Relaxed structures from a DFT study of the reaction B2H6(g) → BH3* + BH3(g) (dissociative adsorption; one BH3 stays on the Si atom) at the two atoms of one dimer (bare Si and bare P) on otherwise H-covered Si(001)-2×1

They can include metastable forms and reference structures, such as a clean host or a free molecule. Learned potentials proposed many of the starting structures, and made any amorphous part.

A slab (BH49PSi111, net moment 1 μB), relaxed in r2SCAN+rVV10 with the first 64 atoms held:
162
Lattice="15.3748 0 0 0 15.3748 0 0 0 27.5" pbc="T T F"
H 1.922 0.789 6
H 5.766 0.789 6
H 9.609 0.789 6
H 13.453 0.789 6
H 1.922 3.055 6
H 5.766 3.055 6
H 9.609 3.055 6
H 13.453 3.055 6
H 1.922 4.633 6
H 5.766 4.633 6
H 9.609 4.633 6
H 13.453 4.633 6
H 1.922 6.899 6
H 5.766 6.899 6
H 9.609 6.899 6
H 13.453 6.899 6
H 1.922 8.476 6
H 5.766 8.476 6
H 9.609 8.476 6
H 13.453 8.476 6
H 1.922 10.742 6
H 5.766 10.742 6
H 9.609 10.742 6
H 13.453 10.742 6
H 1.922 12.32 6
H 5.766 12.32 6
H 9.609 12.32 6
H 13.453 12.32 6
H 1.922 14.586 6
H 5.766 14.586 6
H 9.609 14.586 6
H 13.453 14.586 6
Si 1.922 1.922 6.968
Si 5.766 1.922 6.968
Si 9.609 1.922 6.968
Si 13.453 1.922 6.968
Si 1.922 5.766 6.968
Si 5.766 5.766 6.968
Si 9.609 5.766 6.968
Si 13.453 5.766 6.968
Si 1.922 9.609 6.968
Si 5.766 9.609 6.968
Si 9.609 9.609 6.968
Si 13.453 9.609 6.968
Si 1.922 13.453 6.968
Si 5.766 13.453 6.968
Si 9.609 13.453 6.968
Si 13.453 13.453 6.968
Si 0 1.922 8.327
Si 3.844 1.922 8.327
Si 7.687 1.922 8.327
Si 11.531 1.922 8.327
Si 0 5.766 8.327
Si 3.844 5.766 8.327
Si 7.687 5.766 8.327
Si 11.531 5.766 8.327
Si 0 9.609 8.327
Si 3.844 9.609 8.327
Si 7.687 9.609 8.327
Si 11.531 9.609 8.327
Si 0 13.453 8.327
Si 3.844 13.453 8.327
Si 7.687 13.453 8.327
Si 11.531 13.453 8.327
Si 3.878 0 9.686
Si 7.657 0 9.687
Si 11.565 0 9.686
Si 15.342 0 9.686
Si 3.876 3.845 9.687
Si 7.651 3.842 9.681
Si 11.569 3.843 9.682
Si 15.341 3.846 9.687
Si 3.874 7.687 9.685
Si 7.646 7.687 9.677
Si 11.565 7.687 9.682
Si 15.347 7.687 9.681
Si 3.876 11.53 9.687
Si 7.651 11.533 9.681
Si 11.569 11.531 9.682
Si 15.341 11.529 9.687
Si 9.61 3.828 10.944
Si 9.6 7.687 10.94
Si 9.61 11.547 10.944
Si 1.923 0 10.959
Si 9.613 0 10.964
Si 1.921 3.846 10.962
Si 1.921 7.687 10.963
Si 1.921 11.529 10.962
Si 5.768 0 11.13
Si 13.453 0 11.129
Si 5.767 3.843 11.13
Si 13.451 3.848 11.134
Si 5.764 7.687 11.126
Si 13.459 7.687 11.118
Si 5.767 11.531 11.131
Si 13.451 11.526 11.134
Si 9.599 5.759 12.24
Si 9.599 9.616 12.24
Si 1.923 1.922 12.275
Si 9.614 1.922 12.279
Si 1.917 5.766 12.281
Si 1.917 9.608 12.281
Si 1.923 13.453 12.275
Si 9.614 13.452 12.279
Si 5.769 1.922 12.534
Si 13.454 1.924 12.531
Si 5.763 5.77 12.531
Si 13.459 5.781 12.534
Si 5.763 9.604 12.531
Si 13.459 9.593 12.534
Si 5.769 13.453 12.534
Si 13.454 13.451 12.531
Si 11.396 5.801 13.728
Si 11.396 9.574 13.728
Si 0.112 1.923 13.77
Si 3.735 1.922 13.77
Si 7.803 1.923 13.773
Si 11.425 1.943 13.773
Si 7.807 5.748 13.756
Si 0.11 5.772 13.785
Si 3.733 5.767 13.772
Si 0.11 9.603 13.785
Si 3.733 9.608 13.772
Si 7.807 9.627 13.757
Si 11.425 13.432 13.773
Si 0.112 13.452 13.77
Si 3.735 13.452 13.77
Si 7.803 13.451 13.773
Si 8.524 7.687 14.869
P 10.86 7.687 14.939
Si 0.717 0 14.989
Si 3.126 0 14.989
Si 8.413 0 14.99
Si 10.822 0 14.988
Si 0.716 3.843 14.995
Si 3.125 3.844 14.991
Si 8.418 3.843 14.997
Si 10.825 3.883 15
Si 0.722 7.687 15.013
Si 3.13 7.687 14.994
Si 0.716 11.532 14.995
Si 3.125 11.531 14.991
Si 8.418 11.532 14.998
Si 10.825 11.492 15
H 0.182 0 16.382
H 3.662 0 16.382
H 7.879 0 16.383
H 11.354 0 16.382
H 0.183 3.837 16.388
H 3.663 3.844 16.383
H 7.87 3.859 16.385
H 11.375 3.879 16.384
H 0.206 7.687 16.41
H 3.679 7.688 16.382
H 12.862 7.684 16.449
H 0.183 11.537 16.388
H 3.663 11.532 16.383
H 7.87 11.515 16.385
H 11.375 11.497 16.384
B 11.677 7.687 16.722
H 11.299 8.707 17.25
H 11.294 6.671 17.252

A slab (BH49PSi111, net moment 1 μB), relaxed in r2SCAN+rVV10 with the first 64 atoms held:
162
Lattice="15.3748 0 0 0 15.3748 0 0 0 27.5" pbc="T T F"
H 1.922 0.789 6
H 5.766 0.789 6
H 9.609 0.789 6
H 13.453 0.789 6
H 1.922 3.055 6
H 5.766 3.055 6
H 9.609 3.055 6
H 13.453 3.055 6
H 1.922 4.633 6
H 5.766 4.633 6
H 9.609 4.633 6
H 13.453 4.633 6
H 1.922 6.899 6
H 5.766 6.899 6
H 9.609 6.899 6
H 13.453 6.899 6
H 1.922 8.476 6
H 5.766 8.476 6
H 9.609 8.476 6
H 13.453 8.476 6
H 1.922 10.742 6
H 5.766 10.742 6
H 9.609 10.742 6
H 13.453 10.742 6
H 1.922 12.32 6
H 5.766 12.32 6
H 9.609 12.32 6
H 13.453 12.32 6
H 1.922 14.586 6
H 5.766 14.586 6
H 9.609 14.586 6
H 13.453 14.586 6
Si 1.922 1.922 6.968
Si 5.766 1.922 6.968
Si 9.609 1.922 6.968
Si 13.453 1.922 6.968
Si 1.922 5.766 6.968
Si 5.766 5.766 6.968
Si 9.609 5.766 6.968
Si 13.453 5.766 6.968
Si 1.922 9.609 6.968
Si 5.766 9.609 6.968
Si 9.609 9.609 6.968
Si 13.453 9.609 6.968
Si 1.922 13.453 6.968
Si 5.766 13.453 6.968
Si 9.609 13.453 6.968
Si 13.453 13.453 6.968
Si 0 1.922 8.327
Si 3.844 1.922 8.327
Si 7.687 1.922 8.327
Si 11.531 1.922 8.327
Si 0 5.766 8.327
Si 3.844 5.766 8.327
Si 7.687 5.766 8.327
Si 11.531 5.766 8.327
Si 0 9.609 8.327
Si 3.844 9.609 8.327
Si 7.687 9.609 8.327
Si 11.531 9.609 8.327
Si 0 13.453 8.327
Si 3.844 13.453 8.327
Si 7.687 13.453 8.327
Si 11.531 13.453 8.327
Si 3.877 0 9.685
Si 7.655 0 9.687
Si 11.563 0 9.686
Si 15.341 0 9.687
Si 3.878 3.845 9.686
Si 7.647 3.845 9.685
Si 11.567 3.843 9.68
Si 15.343 3.846 9.688
Si 3.877 7.687 9.685
Si 7.641 7.688 9.679
Si 11.564 7.687 9.678
Si 15.351 7.687 9.68
Si 3.878 11.53 9.686
Si 7.647 11.53 9.684
Si 11.567 11.532 9.68
Si 15.343 11.529 9.688
Si 9.614 3.828 10.946
Si 9.604 7.688 10.94
Si 9.614 11.546 10.946
Si 1.922 0 10.959
Si 9.61 0 10.963
Si 1.923 3.845 10.962
Si 1.924 7.687 10.963
Si 1.923 11.53 10.961
Si 5.764 0 11.128
Si 13.45 0.001 11.13
Si 5.764 3.849 11.136
Si 13.448 3.842 11.129
Si 5.761 7.688 11.134
Si 13.459 7.687 11.109
Si 5.764 11.526 11.136
Si 13.448 11.534 11.129
Si 9.559 5.762 12.239
Si 9.557 9.612 12.242
Si 1.923 1.922 12.275
Si 9.607 1.921 12.279
Si 1.926 5.766 12.28
Si 1.926 9.609 12.279
Si 1.922 13.453 12.275
Si 9.606 13.454 12.279
Si 5.766 1.922 12.531
Si 13.451 1.924 12.535
Si 5.771 5.772 12.543
Si 13.465 5.78 12.522
Si 5.771 9.603 12.544
Si 13.466 9.596 12.52
Si 5.766 13.453 12.531
Si 13.451 13.452 12.535
Si 11.4 5.778 13.715
Si 11.402 9.596 13.714
Si 0.111 1.922 13.769
Si 3.733 1.923 13.771
Si 7.796 1.929 13.773
Si 11.418 1.939 13.774
Si 0.114 5.767 13.776
Si 3.735 5.77 13.779
Si 7.805 5.796 13.783
Si 0.114 9.608 13.775
Si 3.735 9.605 13.779
Si 7.802 9.578 13.787
Si 7.795 13.446 13.773
Si 11.418 13.437 13.773
Si 0.11 13.453 13.769
Si 3.733 13.452 13.771
P 10.713 7.688 14.742
Si 0.717 0 14.989
Si 3.126 0 14.989
Si 8.399 0 14.987
Si 10.808 0 14.992
Si 0.718 3.842 14.992
Si 3.127 3.845 14.994
Si 8.378 3.86 14.993
Si 10.785 3.875 14.993
Si 0.718 7.687 14.996
Si 3.127 7.688 15.007
Si 0.718 11.533 14.992
Si 3.127 11.53 14.993
Si 8.38 11.516 14.994
Si 10.786 11.502 14.993
Si 8.379 7.685 15.107
H 0.179 0 16.381
H 3.66 0 16.383
H 7.868 0 16.381
H 11.343 0 16.385
H 0.177 3.841 16.383
H 3.659 3.84 16.387
H 7.854 3.843 16.387
H 11.36 3.916 16.368
H 0.164 7.688 16.382
H 3.651 7.688 16.402
H 0.177 11.532 16.383
H 3.658 11.536 16.387
H 7.86 11.532 16.389
H 11.355 11.469 16.371
H 6.556 7.607 16.742
B 7.75 7.648 17.01
H 8.17 6.628 17.503
H 8.097 8.679 17.535

A slab (BH49PSi111, net moment 1 μB), relaxed in r2SCAN+rVV10 with the first 64 atoms held:
162
Lattice="15.3748 0 0 0 15.3748 0 0 0 27.5" pbc="T T F"
H 1.922 0.789 6
H 5.766 0.789 6
H 9.609 0.789 6
H 13.453 0.789 6
H 1.922 3.055 6
H 5.766 3.055 6
H 9.609 3.055 6
H 13.453 3.055 6
H 1.922 4.633 6
H 5.766 4.633 6
H 9.609 4.633 6
H 13.453 4.633 6
H 1.922 6.899 6
H 5.766 6.899 6
H 9.609 6.899 6
H 13.453 6.899 6
H 1.922 8.476 6
H 5.766 8.476 6
H 9.609 8.476 6
H 13.453 8.476 6
H 1.922 10.742 6
H 5.766 10.742 6
H 9.609 10.742 6
H 13.453 10.742 6
H 1.922 12.32 6
H 5.766 12.32 6
H 9.609 12.32 6
H 13.453 12.32 6
H 1.922 14.586 6
H 5.766 14.586 6
H 9.609 14.586 6
H 13.453 14.586 6
Si 1.922 1.922 6.968
Si 5.766 1.922 6.968
Si 9.609 1.922 6.968
Si 13.453 1.922 6.968
Si 1.922 5.766 6.968
Si 5.766 5.766 6.968
Si 9.609 5.766 6.968
Si 13.453 5.766 6.968
Si 1.922 9.609 6.968
Si 5.766 9.609 6.968
Si 9.609 9.609 6.968
Si 13.453 9.609 6.968
Si 1.922 13.453 6.968
Si 5.766 13.453 6.968
Si 9.609 13.453 6.968
Si 13.453 13.453 6.968
Si 0 1.922 8.327
Si 3.844 1.922 8.327
Si 7.687 1.922 8.327
Si 11.531 1.922 8.327
Si 0 5.766 8.327
Si 3.844 5.766 8.327
Si 7.687 5.766 8.327
Si 11.531 5.766 8.327
Si 0 9.609 8.327
Si 3.844 9.609 8.327
Si 7.687 9.609 8.327
Si 11.531 9.609 8.327
Si 0 13.453 8.327
Si 3.844 13.453 8.327
Si 7.687 13.453 8.327
Si 11.531 13.453 8.327
Si 3.878 0 9.685
Si 7.659 0 9.687
Si 11.562 0 9.687
Si 15.342 0 9.685
Si 3.875 3.844 9.685
Si 7.645 3.839 9.674
Si 11.573 3.841 9.674
Si 15.341 3.845 9.686
Si 3.877 7.687 9.686
Si 7.657 7.687 9.684
Si 11.558 7.687 9.687
Si 15.342 7.687 9.685
Si 3.875 11.531 9.685
Si 7.646 11.535 9.674
Si 11.572 11.534 9.674
Si 15.341 11.53 9.686
Si 9.611 3.805 10.919
Si 9.611 11.569 10.92
Si 1.923 0 10.956
Si 9.611 0 10.966
Si 1.921 3.843 10.958
Si 1.922 7.687 10.959
Si 9.603 7.688 10.968
Si 1.921 11.532 10.958
Si 5.77 0 11.125
Si 13.453 0.001 11.125
Si 5.765 3.838 11.124
Si 13.448 3.843 11.128
Si 5.774 7.687 11.124
Si 13.451 7.688 11.123
Si 5.765 11.537 11.124
Si 13.448 11.532 11.128
Si 9.606 5.714 12.204
Si 9.606 9.661 12.206
Si 1.923 1.921 12.272
Si 9.613 1.92 12.269
Si 1.922 5.765 12.273
Si 1.922 9.61 12.273
Si 1.923 13.454 12.272
Si 9.613 13.455 12.268
Si 5.769 1.92 12.528
Si 13.453 1.922 12.526
Si 5.762 5.765 12.52
Si 13.457 5.769 12.527
Si 5.762 9.61 12.521
Si 13.457 9.606 12.527
Si 5.769 13.455 12.528
Si 13.453 13.453 12.526
Si 7.82 5.672 13.728
Si 11.386 5.687 13.707
Si 7.818 9.703 13.729
Si 11.388 9.689 13.708
Si 0.11 1.921 13.765
Si 3.736 1.92 13.765
Si 7.804 1.91 13.761
Si 11.423 1.922 13.761
Si 0.112 5.766 13.773
Si 3.735 5.763 13.769
Si 0.112 9.609 13.774
Si 3.734 9.611 13.769
Si 0.11 13.454 13.764
Si 3.736 13.455 13.765
Si 7.805 13.465 13.761
Si 11.422 13.453 13.759
Si 8.583 7.687 14.595
P 10.848 7.687 14.746
Si 0.718 0 14.984
Si 3.126 0 14.985
Si 8.416 -0.001 14.974
Si 10.816 0 14.968
Si 0.719 3.84 14.986
Si 3.127 3.84 14.986
Si 8.426 3.804 15
Si 10.817 3.825 15.001
Si 0.722 7.688 14.99
Si 3.13 7.687 14.986
Si 0.719 11.535 14.986
Si 3.127 11.535 14.986
Si 8.426 11.573 15
Si 10.817 11.552 15
H 8.561 7.687 16.227
H 0.183 -0.001 16.378
H 3.661 0 16.379
H 7.869 -0.001 16.364
H 11.359 -0.001 16.36
H 0.185 3.841 16.381
H 3.662 3.843 16.38
H 7.859 3.847 16.38
H 11.391 3.856 16.378
H 0.191 7.687 16.385
H 3.666 7.688 16.38
H 0.185 11.534 16.381
H 3.662 11.532 16.38
H 7.859 11.529 16.38
H 11.391 11.522 16.377
B 9.917 7.689 16.489
H 10.006 6.646 17.066
H 10.005 8.736 17.06

A slab (BH49PSi111, net moment 1 μB), relaxed in r2SCAN+rVV10 with the first 64 atoms held:
162
Lattice="15.3748 0 0 0 15.3748 0 0 0 27.5" pbc="T T F"
H 1.922 0.789 6
H 5.766 0.789 6
H 9.609 0.789 6
H 13.453 0.789 6
H 1.922 3.055 6
H 5.766 3.055 6
H 9.609 3.055 6
H 13.453 3.055 6
H 1.922 4.633 6
H 5.766 4.633 6
H 9.609 4.633 6
H 13.453 4.633 6
H 1.922 6.899 6
H 5.766 6.899 6
H 9.609 6.899 6
H 13.453 6.899 6
H 1.922 8.476 6
H 5.766 8.476 6
H 9.609 8.476 6
H 13.453 8.476 6
H 1.922 10.742 6
H 5.766 10.742 6
H 9.609 10.742 6
H 13.453 10.742 6
H 1.922 12.32 6
H 5.766 12.32 6
H 9.609 12.32 6
H 13.453 12.32 6
H 1.922 14.586 6
H 5.766 14.586 6
H 9.609 14.586 6
H 13.453 14.586 6
Si 1.922 1.922 6.968
Si 5.766 1.922 6.968
Si 9.609 1.922 6.968
Si 13.453 1.922 6.968
Si 1.922 5.766 6.968
Si 5.766 5.766 6.968
Si 9.609 5.766 6.968
Si 13.453 5.766 6.968
Si 1.922 9.609 6.968
Si 5.766 9.609 6.968
Si 9.609 9.609 6.968
Si 13.453 9.609 6.968
Si 1.922 13.453 6.968
Si 5.766 13.453 6.968
Si 9.609 13.453 6.968
Si 13.453 13.453 6.968
Si 0 1.922 8.327
Si 3.844 1.922 8.327
Si 7.687 1.922 8.327
Si 11.531 1.922 8.327
Si 0 5.766 8.327
Si 3.844 5.766 8.327
Si 7.687 5.766 8.327
Si 11.531 5.766 8.327
Si 0 9.609 8.327
Si 3.844 9.609 8.327
Si 7.687 9.609 8.327
Si 11.531 9.609 8.327
Si 0 13.453 8.327
Si 3.844 13.453 8.327
Si 7.687 13.453 8.327
Si 11.531 13.453 8.327
Si 3.879 0 9.685
Si 7.658 0 9.687
Si 11.566 0 9.685
Si 15.342 0 9.685
Si 3.875 3.845 9.686
Si 7.649 3.843 9.682
Si 11.568 3.844 9.683
Si 15.337 3.847 9.69
Si 3.875 7.687 9.684
Si 7.646 7.687 9.676
Si 11.567 7.687 9.679
Si 15.347 7.687 9.681
Si 3.878 11.53 9.687
Si 7.65 11.533 9.681
Si 11.57 11.532 9.68
Si 15.339 11.528 9.689
Si 9.607 3.83 10.945
Si 9.602 7.691 10.935
Si 9.611 11.548 10.94
Si 1.923 0 10.959
Si 9.614 0.001 10.964
Si 1.92 3.846 10.961
Si 1.922 7.687 10.962
Si 1.922 11.529 10.961
Si 13.453 0.001 11.128
Si 5.766 3.844 11.131
Si 13.445 3.853 11.14
Si 5.764 7.688 11.125
Si 13.459 7.687 11.119
Si 5.769 11.526 11.133
Si 13.447 11.524 11.137
Si 5.769 15.373 11.129
Si 9.613 5.768 12.238
Si 9.61 9.619 12.231
Si 1.923 1.922 12.274
Si 9.615 1.923 12.278
Si 1.922 5.767 12.28
Si 1.924 9.608 12.279
Si 1.925 13.452 12.274
Si 9.615 13.452 12.278
Si 5.769 1.921 12.532
Si 13.452 1.925 12.532
Si 5.763 5.774 12.533
Si 13.443 5.787 12.544
Si 5.773 9.598 12.537
Si 13.447 9.59 12.538
Si 5.771 13.45 12.533
Si 13.454 13.451 12.53
Si 7.812 5.733 13.745
Si 11.386 9.534 13.74
Si 0.111 1.922 13.768
Si 3.735 1.922 13.769
Si 7.803 1.919 13.769
Si 11.424 1.947 13.776
Si 0.108 5.77 13.776
Si 3.734 5.768 13.779
Si 11.381 5.847 13.755
Si 0.11 9.604 13.773
Si 3.738 9.604 13.776
Si 7.828 9.606 13.75
Si 7.805 13.443 13.773
Si 11.427 13.433 13.773
Si 0.112 13.451 13.767
Si 3.736 13.451 13.769
Si 8.579 7.684 14.891
Si 0.719 -0.001 14.987
Si 3.127 -0.001 14.988
Si 10.82 0.001 14.987
Si 0.716 3.844 14.989
Si 3.126 3.842 14.992
Si 8.413 3.836 14.996
Si 10.82 3.895 14.99
Si 0.722 7.688 14.998
Si 3.129 7.688 15.003
P 10.903 7.697 15.046
Si 0.718 11.53 14.988
Si 3.127 11.53 14.99
Si 8.423 11.518 14.987
Si 10.83 11.48 14.981
Si 8.412 15.37 14.987
H 0.183 -0.001 16.38
H 3.662 0 16.381
H 7.878 -0.001 16.381
H 11.352 0.002 16.382
H 0.182 3.84 16.383
H 3.656 3.837 16.386
H 7.856 3.844 16.377
H 11.36 3.895 16.381
H 0.181 7.688 16.389
H 3.66 7.688 16.396
H 0.183 11.533 16.382
H 3.661 11.533 16.384
H 7.879 11.5 16.377
H 11.37 11.477 16.372
H 6.545 7.407 16.653
B 7.736 7.358 16.781
H 8.314 8.445 16.871
H 8.275 6.43 17.308
